Relaxed crystal structures

VPd (P4/mmm), relaxed in PBEsol:
{"group": "P4/mmm", "cell": {"a": 2.65, "c": 3.877}, "sites": [["V", "1a", 0, 0, 0], ["Pd", "1d", 0.5, 0.5, 0.5]]}
